Relaxed structures: amorphous Sb37Ge25Se38

A learned potential made each cell by melting and quenching, and DFT then relaxed it at 0 K.

A cell of the glass, with its volume free (Ge24Sb36Se37), relaxed in r2SCAN+rVV10:
97
Lattice="14.2094 0 0 0 14.2094 0 0 0 14.2094" pbc="T T T"
Ge 10.88 3.19 0.098
Se 3.091 6.925 0.123
Sb 14.204 8.826 0.313
Sb 6.925 10.737 0.298
Sb 8.005 5.592 0.577
Se 8.776 2.305 0.65
Ge 7.86 13.222 0.661
Se 12.55 1.685 0.886
Se 9.339 9.674 1.145
Sb 0.287 12.908 1.206
Se 10.751 5.244 1.283
Sb 14.202 5.159 1.285
Ge 4.025 13.851 1.434
Ge 2.508 1.683 1.477
Sb 2.187 10.758 1.634
Se 6.256 0.534 1.831
Se 4.144 3.548 1.915
Ge 2.534 5.526 2.038
Se 9.488 13.178 2.443
Sb 8.598 7.496 2.692
Sb 13.648 7.592 2.843
Sb 5.781 8.127 2.782
Sb 13.027 3.189 3.065
Ge 3.596 12.309 3.309
Sb 0.983 1.327 3.638
Sb 5.871 10.916 3.58
Sb 2.249 7.692 3.685
Se 7.705 5.06 4.179
Sb 7.497 13.546 4.154
Ge 9.627 3.378 4.287
Se 12.496 10.814 4.354
Ge 1.708 12.904 4.912
Se 8.885 9.513 5.206
Ge 13.217 13.039 5.198
Se 11.476 0.552 5.321
Sb 1.787 10.237 5.395
Se 8.3 1.654 5.636
Sb 5.319 7.489 5.554
Ge 1.768 2.926 5.653
Se 14.106 4.476 5.728
Ge 1.65 6.133 5.732
Se 3.515 4.587 5.756
Se 4.829 14.147 5.758
Ge 11.192 9.578 5.861
Se 12.042 7.344 6.029
Ge 7.739 6.416 6.196
Sb 4.635 10.292 6.174
Sb 5.911 2.37 6.437
Se 10.643 3.984 6.521
Ge 10.144 6.256 7.015
Se 8.243 12.817 6.95
Ge 1.722 13.71 7.336
Ge 8.63 10.5 7.385
Ge 12.503 1.29 7.452
Se 13.552 13.112 7.718
Se 1.906 1.852 7.808
Sb 5.656 12.774 7.835
Se 6.836 4.871 7.876
Ge 1.251 7.209 7.893
Sb 0.572 9.815 7.942
Se 10.939 10.422 8.074
Se 3.519 7.199 8.685
Se 7.109 9.369 8.692
Se 6.493 1.321 8.77
Sb 8.929 3.95 9.241
Sb 3.11 10.109 9.193
Se 10.609 0.841 9.258
Se 2.887 12.903 9.285
Se 10.034 6.341 9.397
Sb 13.921 5.681 9.496
Sb 5.289 3.15 10.289
Ge 10.274 12.64 10.364
Sb 13.209 8.232 10.649
Se 7.726 12.751 10.708
Se 1.728 4.833 10.921
Ge 2.908 6.965 11.067
Sb 12.256 1.274 11.239
Sb 7.386 10.244 11.425
Se 7.469 3.82 11.487
Se 5.248 6.742 11.461
Se 9.985 9.979 11.536
Sb 13.836 11.868 11.514
Sb 2.103 1.04 11.562
Sb 1.518 9.32 11.618
Se 11.166 3.578 11.947
Sb 4.882 1.283 12.473
Se 8.428 6.984 12.649
Se 10.85 13.807 12.687
Sb 8.339 0.73 12.783
Ge 1.47 13.084 12.971
Sb 12.405 7.015 13.175
Ge 10.133 8.466 13.382
Sb 1.37 2.981 13.585
Ge 4.027 3.623 13.593
Ge 5.19 5.867 13.71
Sb 3.853 11.895 13.748
Sb 12.583 11.161 14.072

A cell of the glass, with its volume free (Ge26Sb38Se39), relaxed in r2SCAN+rVV10:
103
Lattice="14.4053 0 0 0 14.4053 0 0 0 14.4053" pbc="T T T"
Sb 14.027 0.235 0.148
Se 12.42 2.277 0.288
Ge 2.603 4.214 0.284
Sb 5.489 11.824 0.313
Sb 13.216 8.893 0.416
Sb 4.025 8.068 0.489
Sb 2.648 12.29 0.546
Sb 4.948 5.452 1.037
Sb 8.52 8.654 1.004
Se 9.55 13.849 1.083
Sb 11.824 11.403 1.191
Sb 13.332 5.128 1.547
Se 1.025 9.331 1.728
Sb 2.144 2.005 1.826
Se 7.092 2.953 1.841
Se 8.673 6.211 1.939
Sb 5.934 9.536 2.029
Sb 10.997 1.748 2.412
Se 12.384 7.527 2.552
Ge 13.72 12.394 2.948
Se 5.568 14.113 2.996
Sb 10.064 9.99 3.131
Sb 7.956 0.798 3.2
Ge 6.789 5.257 3.19
Sb 1.976 13.066 3.236
Se 8.147 11.747 3.511
Sb 4.526 2.06 3.61
Se 0.878 4.896 3.686
Ge 12.627 0.124 3.829
Se 11.455 3.957 3.819
Ge 0.015 8.433 3.847
Sb 2.754 10.454 4.158
Se 3.615 7.237 4.654
Se 13.335 10.693 4.693
Ge 13.583 3.782 4.913
Se 7.322 8.274 5.048
Se 14.201 1.456 5.097
Se 7.4 2.713 5.115
Se 10.923 13.73 5.336
Sb 3.642 4.694 5.406
Ge 7.363 10.67 5.606
Se 3.195 1.02 5.701
Se 11.512 6.887 5.962
Se 4.675 10.737 6.012
Ge 5.183 8.232 6.211
Ge 0.914 10.359 6.259
Sb 9.159 5.883 6.411
Sb 10.087 3.145 6.93
Ge 12.99 5.227 6.866
Se 10.704 10.279 6.903
Se 7.983 13.801 6.882
Ge 6.945 1.614 7.142
Se 5.66 4.649 7.152
Se 1.141 12.659 7.171
Sb 12.007 0.164 7.519
Ge 4.682 0.66 7.501
Sb 0.58 6.837 7.532
Ge 2.193 4.727 7.653
Ge 5.963 12.921 8.247
Ge 13.44 12.411 8.292
Sb 0.935 2.565 8.535
Se 11.983 3.942 8.567
Sb 12.662 9.818 8.59
Sb 7.152 10.466 8.71
Se 8.227 2.696 8.831
Se 9.213 7.055 8.755
Ge 9.665 11.349 8.756
Sb 2.637 9.258 8.925
Ge 4.191 5.167 9.038
Sb 5.077 7.752 9.032
Sb 9.563 14.015 9.071
Sb 3.158 1.08 9.625
Ge 7.814 5.639 10.123
Sb 3.462 11.724 10.111
Ge 0.215 6.43 10.154
Se 14.081 13.536 10.4
Se 11.021 10.466 10.526
Se 6.389 13.893 10.453
Sb 4.73 3.163 10.833
Ge 0.703 4.101 10.761
Se 12.432 7.038 10.82
Ge 6.905 11.637 11.136
Se 9.671 4.158 11.305
Sb 1.814 8.196 11.451
Se 13.173 3.22 11.809
Se 0.033 10.05 11.847
Ge 1.384 12.2 11.843
Se 10.915 0.449 11.856
Ge 11.764 5.126 12.047
Sb 5.026 8.084 12.169
Ge 2.522 3.484 12.327
Se 7.649 7.255 12.349
Ge 4.912 10.786 12.268
Sb 1.623 0.928 12.521
Sb 12.537 12.947 12.544
Se 8.691 11.815 12.736
Se 7.44 1.408 12.838
Sb 6.429 4.989 13.023
Ge 9.068 14.137 13.219
Sb 8.733 3.465 13.934
Se 11.284 5.851 14.224
Sb 3.761 0.513 14.349
Se 0.871 5.871 14.326

A cell of the glass, with its volume free (Ge24Sb36Se37), relaxed in r2SCAN+rVV10:
97
Lattice="14.0686 0 0 0 14.0686 0 0 0 14.0686" pbc="T T T"
Ge 9.902 13.731 0.079
Se 12.247 0.126 0.238
Ge 6.264 7.673 0.278
Sb 13.921 9.245 0.307
Sb 9.088 10.177 0.255
Sb 6.051 12.876 0.513
Sb 0.482 4.628 0.561
Se 4.488 6.174 0.923
Sb 2.689 1.113 1.131
Ge 5.741 4.024 1.142
Ge 11.578 10.25 1.276
Sb 1.059 11.355 1.848
Se 9.03 12.388 1.867
Ge 12.643 12.413 1.856
Se 7.812 4.644 2.211
Sb 8.062 8.205 2.156
Sb 10.843 3.19 2.268
Sb 1.199 6.632 2.425
Sb 13.687 2.619 2.508
Ge 3.981 3.013 2.607
Se 11.151 5.827 2.605
Se 3.575 13.529 2.966
Sb 3.933 9.008 3.06
Sb 6.452 10.341 3.196
Se 7.186 0.984 3.276
Ge 3.023 5.066 3.637
Se 11.488 9.461 3.552
Ge 7.826 3.108 4.044
Ge 13.13 6.209 4.055
Sb 11.923 13.547 4.143
Sb 5.123 6.638 4.239
Sb 4.818 1.216 4.502
Sb 0.636 10.114 4.459
Se 10.074 3.077 4.789
Se 13.487 3.88 4.846
Sb 10.145 11.423 4.868
Se 3.176 10.379 5.163
Ge 1.845 3.898 5.434
Se 8.694 7.347 5.36
Se 1.954 1.501 5.603
Se 6.491 3.893 5.84
Sb 7.109 9.519 5.945
Sb 14.009 12.509 5.857
Se 5.868 12.499 6.118
Sb 12.166 7.452 6.328
Ge 8.214 13.394 6.32
Ge 7.851 5.684 6.774
Sb 4.708 7.946 6.762
Se 11.22 0.808 7.122
Sb 11.959 10.932 7.153
Sb 0.828 7.923 7.316
Se 2.719 4.654 7.478
Se 12.032 5.1 7.487
Ge 2.466 1.708 8.019
Ge 9.747 4.704 8.042
Se 7.61 1.153 8.053
Se 6.286 6.461 8.338
Ge 9.712 2.201 8.363
Se 9.184 9.632 8.42
Se 2.727 13.171 8.389
Ge 5.562 12.549 8.587
Se 0.04 1.938 8.65
Sb 8.517 12.168 8.781
Sb 11.349 13.063 8.999
Sb 0.885 5.66 9.291
Sb 13.986 9.76 9.265
Se 4.997 10.216 9.308
Ge 0.403 13.501 9.503
Sb 4.629 2.456 9.741
Ge 11.645 7.908 10.029
Se 9.722 5.804 10.16
Sb 3.433 6.51 10.367
Ge 8.362 8.308 10.386
Se 10.493 1.917 10.624
Sb 0.359 3.137 10.922
Ge 11.76 4.287 10.949
Sb 3.823 13.874 10.898
Se 7.079 3.26 10.977
Ge 6.562 9.958 11.134
Sb 2.015 10.608 11.13
Se 13.329 6.653 11.423
Ge 8.27 1.162 11.528
Se 1.308 0.268 11.7
Sb 7.081 12.597 11.798
Sb 3.374 4.028 11.857
Se 10.265 8.693 11.955
Se 9.713 12.469 12.132
Sb 2.6 8.15 12.544
Se 13.822 11.024 12.485
Se 7.406 6.315 12.73
Ge 5.92 4.429 12.752
Ge 5.023 9.231 12.913
Se 10.901 4.14 13.244
Se 4.711 0.925 13.496
Se 8.56 1.585 13.932
Se 4.125 11.222 13.922
Sb 12.192 6.239 14.049

A cell of the glass, with its volume free (Ge26Sb38Se39), relaxed in r2SCAN+rVV10:
103
Lattice="14.3166 0 0 0 14.3166 0 0 0 14.3166" pbc="T T T"
Se 11.177 5.111 0.207
Sb 13.872 5.401 0.201
Se 7.119 1.19 0.343
Se 2.541 4.812 0.28
Sb 11.047 8.092 0.32
Se 6.181 11.79 0.349
Se 10.613 10.802 0.415
Se 0.303 9.692 0.867
Sb 0.449 12.952 1.179
Ge 5.576 5.088 1.533
Sb 10.023 13.939 1.737
Sb 14.167 1.39 1.81
Se 7.934 5.289 1.91
Ge 4.501 13.007 1.88
Ge 14.296 7.573 1.984
Ge 3.576 9.008 2.137
Sb 7.56 10.071 2.073
Sb 12.127 11.969 2.187
Se 2.457 1.708 2.428
Ge 2.346 4.138 2.626
Ge 6.109 1.444 2.872
Ge 10.76 7.405 2.921
Se 5.719 8.372 3.008
Se 2.127 7.387 3.145
Se 3.035 11.163 3.102
Se 0.133 4.561 3.369
Se 6.274 13.403 3.575
Sb 10.791 1.582 3.706
Se 12.835 8.24 3.805
Se 10.743 5.156 3.866
Ge 8.399 4.588 4.133
Sb 4.374 5.168 4.111
Ge 8.186 2.117 4.171
Se 9.042 8.548 4.154
Ge 0.068 0.761 4.443
Ge 10.421 10.598 4.797
Sb 4.785 2.494 5.344
Se 13.051 13.197 5.251
Se 2.011 13.993 5.352
Sb 3.616 11.052 5.794
Sb 14.053 3.08 5.851
Se 7.28 5.844 5.853
Sb 0.92 9.984 5.91
Sb 10.495 14.008 5.872
Se 8.428 11.431 6.162
Sb 0.701 7.099 6.37
Sb 4.869 8.566 6.402
Se 8.078 1.167 6.459
Se 11.619 9.578 6.713
Sb 5.807 14.16 6.71
Sb 3.209 5.75 6.807
Sb 11.458 5.943 6.758
Ge 9.021 7.325 6.854
Sb 2.38 2.94 6.983
Se 10.397 3.56 7.125
Ge 0.435 13.271 7.171
Sb 7.259 9.621 7.699
Sb 5.868 3.775 7.775
Se 13.878 1.311 8.032
Ge 11.508 0.653 8.285
Sb 10.107 10.91 8.46
Sb 0.221 10.096 8.762
Se 5.486 1.331 8.914
Sb 8.577 3.623 8.993
Sb 3.792 8.706 9.131
Sb 5.989 11.94 9.119
Se 12.037 12.659 9.136
Se 12.324 6.491 9.174
Sb 1.218 7.369 9.197
Sb 2.736 11.476 9.204
Se 8.43 6.312 9.259
Se 8.323 13.114 9.626
Sb 2.767 0.828 9.856
Ge 10.425 1.495 10.514
Ge 10.43 6.691 10.563
Sb 2.46 3.576 10.767
Se 10.543 9.074 11.007
Sb 6.294 9.646 10.953
Se 12.087 3.181 11.203
Sb 5.294 3.677 11.385
Se 0.384 0.281 11.494
Se 5.443 6.254 11.656
Se 13.84 10.835 11.841
Se 4.292 14.11 11.804
Ge 3.075 12.011 11.883
Sb 11.513 13.605 11.863
Ge 10.623 4.754 12.201
Ge 8.61 10.045 12.182
Sb 8.723 12.798 12.182
Se 13.431 7.01 12.436
Se 2.493 7.917 12.421
Se 8.429 4.025 12.628
Ge 8.816 1.567 12.797
Ge 0.848 12.675 12.834
Ge 0.425 8.934 12.968
Ge 4.865 10.647 12.966
Sb 1.344 2.634 13.261
Ge 5.734 6.792 13.989
Se 11.029 1.084 14.071
Ge 4.062 8.668 14.069
Ge 3.234 0.84 14.221
Sb 5.116 2.853 14.227
Sb 8.179 8.26 14.216

A cell of the glass, with its volume free (Ge24Sb36Se37), relaxed in r2SCAN+rVV10:
97
Lattice="14.0965 0 0 0 14.0965 0 0 0 14.0965" pbc="T T T"
Se 12.975 5.671 0.118
Sb 9.439 11.108 0.111
Se 10.195 2.681 0.455
Ge 5.669 10.271 0.564
Se 1.177 11.92 1.023
Sb 9.036 5.61 1.073
Sb 3.662 8.51 1.099
Se 11.802 11.487 1.153
Sb 12.219 14.079 1.418
Ge 8.211 1.753 1.463
Sb 3.946 3.616 1.957
Sb 7.117 7.453 2.301
Ge 13.183 5.304 2.414
Sb 7.709 10.347 2.362
Ge 2.293 10.393 2.419
Sb 4.51 13.626 2.431
Sb 6.996 3.93 2.529
Ge 11.551 8.501 2.534
Se 8.316 13.617 2.476
Sb 2.26 1.307 2.82
Se 13.433 3.045 2.937
Ge 0.29 13.334 2.888
Se 1.197 6.432 2.996
Sb 0.073 9.112 3.479
Ge 10.532 13.885 3.459
Se 11.435 6.327 3.651
Se 10.16 9.57 4.224
Se 3.902 8.382 4.256
Se 10.05 1.943 4.422
Sb 3.326 11.943 4.382
Sb 5.508 1.178 4.604
Se 13.54 11.519 4.601
Sb 4.906 6.01 4.781
Ge 11.121 11.736 4.764
Ge 8.43 4.446 4.93
Sb 5.622 10.207 5.021
Ge 12.254 2.948 5.23
Sb 7.536 7.076 5.2
Se 13.19 0.637 5.405
Sb 2.856 2.103 5.505
Sb 0.806 5.894 5.599
Se 0.284 8.449 5.96
Se 6.538 13.407 6.145
Sb 6.834 3.342 6.828
Sb 3.255 6.492 7.098
Sb 8.504 0.96 7.17
Sb 9.904 11.394 7.188
Ge 4.123 12.782 7.264
Sb 0.783 1.021 7.354
Se 4.764 10.383 7.506
Sb 10.543 5.219 7.596
Se 1.099 12.496 7.627
Se 10.821 9.08 7.959
Se 10.87 2.653 8.11
Se 3.635 4.139 8.112
Se 13.946 4.431 8.338
Se 11.36 13.092 8.5
Ge 8.047 5.006 8.63
Sb 7.218 7.712 8.99
Sb 13.218 9.635 8.963
Sb 7.246 10.797 9.176
Se 2.11 9.607 9.443
Se 7.735 0.367 9.624
Ge 1.82 4.065 9.657
Ge 12.629 2.912 9.795
Ge 1.966 11.96 9.795
Se 4.087 13.036 9.986
Ge 11.026 6.053 10.149
Ge 9.699 13.279 10.24
Se 2.157 1.811 10.304
Sb 4.805 6.771 10.331
Se 5.707 3.068 10.755
Ge 7.992 3.778 10.844
Sb 13.309 7.348 10.794
Ge 13.977 0.965 10.927
Se 9.223 11.082 10.96
Ge 3.855 9.164 11.09
Ge 5.341 11.134 11.07
Sb 9.117 7.562 11.257
Sb 12.572 11.251 11.375
Se 11.477 4.181 11.53
Sb 1.755 5.954 11.517
Se 0.877 12.3 11.839
Se 10.756 0.31 12.021
Ge 9.176 2.094 12.392
Ge 7.992 5.558 12.628
Se 6.703 8.932 12.892
Se 2.401 9.164 12.976
Sb 5.586 6.535 13.101
Se 13.82 1.998 13.192
Ge 5.775 3.29 13.165
Sb 13.161 9.04 13.172
Se 5.247 12.174 13.247
Se 7.123 1.08 13.49
Se 3.647 2.284 13.8
Sb 1.079 4.126 13.763
Sb 10.46 8.416 13.96

A cell of the glass, with its volume free (Ge26Sb38Se39), relaxed in r2SCAN+rVV10:
103
Lattice="14.4083 0 0 0 14.4083 0 0 0 14.4083" pbc="T T T"
Se 3.514 11.043 0.019
Se 1.247 1.088 0.491
Se 2.914 7.086 0.65
Ge 0.939 8.458 0.56
Ge 4.785 8.754 0.582
Sb 13.728 4.363 0.849
Se 6.666 6.446 0.84
Sb 11.286 0.637 1.165
Sb 13.031 7.16 1.341
Se 4.808 0.339 1.711
Se 11.834 10.155 1.785
Sb 5.445 4.345 2.046
Se 8.419 9.781 2.15
Sb 6.741 13.018 2.155
Ge 11.749 3.082 2.263
Ge 9.592 4.378 2.348
Sb 2.548 13.451 2.263
Sb 8.644 0.884 2.379
Se 1.412 9.847 2.541
Ge 7.177 7.89 2.877
Se 13.868 13.125 2.944
Se 5.028 8.894 3.062
Ge 13.727 10.759 3.077
Sb 1.064 4.709 3.168
Se 10.538 6.518 3.197
Sb 3.662 6.054 3.658
Ge 10.417 9.511 3.696
Sb 7.511 4.143 4.096
Sb 14.195 7.126 4.073
Sb 4.211 2.256 4.205
Se 3.623 12.041 4.331
Sb 1.64 0.921 4.362
Ge 12.385 3.238 4.68
Ge 12.134 12.728 4.733
Ge 5.816 12.938 4.69
Ge 8.211 6.676 4.804
Ge 12.073 5.725 4.96
Sb 9.385 12.122 5.215
Sb 8.947 0.58 5.279
Se 13.01 10.445 5.313
Sb 0.494 3.341 5.654
Se 3.862 4.351 5.79
Se 2.452 8.846 5.872
Sb 6.771 10.82 5.949
Sb 5.817 0.837 6.149
Ge 11.405 1.472 6.165
Se 12.933 14.057 6.546
Sb 6.199 6.999 6.703
Ge 1.8 14.256 6.864
Se 9.553 4.332 6.975
Sb 3.41 10.907 7.146
Ge 11.107 6.21 7.218
Se 10.097 8.402 7.519
Se 1.079 12.103 7.534
Se 0.576 5.474 7.564
Sb 3.291 7.173 7.678
Se 4.019 14.17 7.739
Sb 7.175 4.604 8.103
Sb 9.916 12.386 8.112
Se 0.678 1.483 8.281
Ge 7.924 7.981 8.486
Sb 7.048 12.101 8.51
Sb 8.807 0.588 8.749
Sb 11.2 2.133 8.76
Sb 13.134 6.479 9.043
Se 4.286 3.12 9.271
Se 3.626 9.152 9.411
Ge 7.349 9.879 9.923
Se 7.986 6.149 10.047
Sb 2.447 1.393 10.184
Se 13.071 12.42 10.172
Ge 12.088 0.179 10.547
Sb 2.702 5.627 10.486
Ge 1.168 9.445 10.563
Ge 5.576 13.917 10.616
Se 3.668 12.306 10.739
Sb 12.709 4.241 10.859
Se 9.464 10.467 10.965
Se 7.433 2.832 11.423
Ge 5.143 3.328 11.499
Sb 1.067 3.536 11.632
Se 1.017 7.21 11.634
Sb 10.844 7.852 11.567
Sb 9.685 14.158 11.717
Sb 6.09 8.899 12.09
Se 12.984 9.285 12.293
Se 13.364 1.033 12.419
Se 4.57 5.445 12.363
Ge 4.95 11.284 12.437
Ge 12.636 11.628 12.357
Se 6.587 12.992 12.733
Ge 1.096 14.197 12.728
Se 12.093 5.802 12.846
Se 4.118 1.672 12.869
Ge 1.535 10.14 13.139
Sb 10.33 2.139 13.304
Sb 8.367 10.309 13.389
Se 10.804 12.396 13.588
Se 9.754 8.138 13.87
Se 0.097 12.073 13.869
Sb 7.528 2.328 14.088
Ge 2.496 3.132 14.132
Sb 8.759 4.928 14.275
